Relaxed crystal structures

K2CdZnP2 (Pmmn), relaxed in r2SCAN:
{"group": "Pmmn", "origin": 2, "cell": {"a": 4.212, "b": 10.068, "c": 7.343}, "sites": [["K", "4e", 0.25, -0.0014, 0.2452], ["Zn", "2a", 0.25, 0.25, 0.9188], ["P", "2a", 0.25, 0.25, 0.6002], ["Cd", "2b", 0.25, 0.75, 0.5848], ["P", "2b", 0.25, 0.75, 0.9293]]}

K3Zn3As2P (Cmcm), relaxed in r2SCAN:
{"group": "Cmcm", "cell": {"a": 12.476, "b": 7.204, "c": 10.21}, "sites": [["K", "4a", 0, 0, 0], ["K", "8e", 0.3338, 0, 0], ["Zn", "4c", 0, 0.6578, 0.25], ["Zn", "8g", 0.1621, 0.1714, 0.25], ["P", "4c", 0, 0.3336, 0.25], ["As", "8g", 0.3333, 0.3336, 0.25]]}

Cs3Zn3As2P (Cmcm), relaxed in r2SCAN:
{"group": "Cmcm", "cell": {"a": 12.591, "b": 7.263, "c": 11.779}, "sites": [["Cs", "4a", 0, 0, 0], ["Cs", "8e", 0.3341, 0, 0], ["Zn", "4c", 0, 0.6573, 0.25], ["Zn", "8g", 0.1619, 0.1715, 0.25], ["P", "4c", 0, 0.3333, 0.25], ["As", "8g", 0.3333, 0.3334, 0.25]]}

CsZnP (P-6m2), relaxed in r2SCAN:
{"group": "P-6m2", "cell": {"a": 4.096, "c": 5.828}, "sites": [["Cs", "1a", 0, 0, 0], ["Zn", "1d", "1/3", "2/3", 0.5], ["P", "1f", "2/3", "1/3", 0.5]]}

Cs2Ba2Zn3P4 (P-3m1), relaxed in r2SCAN:
{"group": "P-3m1", "cell": {"a": 8.54, "c": 10.171}, "sites": [["Ba", "1a", 0, 0, 0], ["Ba", "3e", 0.5, 0, 0], ["Cs", "1b", 0, 0, 0.5], ["Cs", "3f", 0.5, 0, 0.5], ["Zn", "6i", 0.8441, 0.1559, 0.2304], ["P", "2d", "1/3", "2/3", 0.7784], ["P", "6i", 0.1648, 0.8352, 0.2187]]}

Cs3Zn3BiP2 (Cmcm), relaxed in LAK:
{"group": "Cmcm", "cell": {"a": 13.075, "b": 7.551, "c": 12.087}, "sites": [["Cs", "4a", 0, 0, 0], ["Cs", "8e", 0.3249, 0, 0], ["Zn", "4c", 0, 0.7069, 0.25], ["Zn", "8g", 0.1851, 0.1508, 0.25], ["Bi", "4c", 0, 0.3372, 0.25], ["P", "8g", 0.3335, 0.3357, 0.25]]}

Rb2BeZnP2 (Pmma), relaxed in r2SCAN:
{"group": "Pmma", "cell": {"a": 10.949, "b": 3.922, "c": 6.794}, "sites": [["Rb", "2a", 0, 0, 0], ["Rb", "2d", 0, 0.5, 0.5], ["Be", "2e", 0.25, 0, 0.6672], ["P", "2e", 0.25, 0, 0.3505], ["Zn", "2f", 0.25, 0.5, 0.1661], ["P", "2f", 0.25, 0.5, 0.8191]]}
